Relaxed crystal structures

BaGa2O4 (Pmmn), no spin, relaxed in r2SCAN:
{"group": "Pmmn", "origin": 2, "cell": {"a": 5.939, "b": 12.347, "c": 5.173}, "sites": [["Ba", "2a", 0.25, 0.25, 0.1332], ["Ba", "2b", 0.25, 0.75, 0.4409], ["Ga", "4c", 0, 0, 0], ["Ga", "4e", 0.25, 0.0093, 0.5022], ["O", "4e", 0.25, 0.0863, 0.8293], ["O", "4e", 0.25, 0.5783, 0.1649], ["O", "8g", -0.0031, 0.0876, 0.3359]]}

Ba3NiO4 (R-3c), relaxed in HSE06:
{"group": "R-3c", "cell": {"a": 7.841, "c": 16.636}, "sites": [["Ba", "18e", 0.4162, 0, 0.25], ["Ni", "6a", 0, 0, 0.25], ["O", "6b", 0, 0, 0], ["O", "18e", 0.767, 0, 0.25]]}

Ba3Fe2O6 (I4/mmm), relaxed in r2SCAN:
{"group": "I4/mmm", "cell": {"a": 3.989, "c": 21.48}, "sites": [["Ba", "2a", 0, 0, 0], ["Ba", "4e", 0, 0, 0.1806], ["Fe", "4e", 0, 0, 0.3963], ["O", "4e", 0, 0, 0.3086], ["O", "8g", 0, 0.5, 0.0873]]}

Ba3Fe2O6 (P21/c), relaxed in r2SCAN:
{"group": "P2_1/c", "cell": {"a": 6.967, "b": 5.148, "c": 11.532, "beta": 93.08}, "sites": [["Ba", "2a", 0, 0, 0], ["Ba", "4e", 0.3902, 0.9961, 0.6426], ["Fe", "4e", 0.1364, 0.5402, 0.7893], ["O", "4e", 0.2223, 0.4635, 0.9394], ["O", "4e", 0.3196, 0.4908, 0.6789], ["O", "4e", 0.0931, 0.9003, 0.7767]]}

BaO (Fm-3m), no spin, relaxed in r2SCAN:
{"group": "Fm-3m", "cell": {"a": 5.544}, "sites": [["Ba", "4a", 0, 0, 0], ["O", "4b", 0.5, 0.5, 0.5]]}
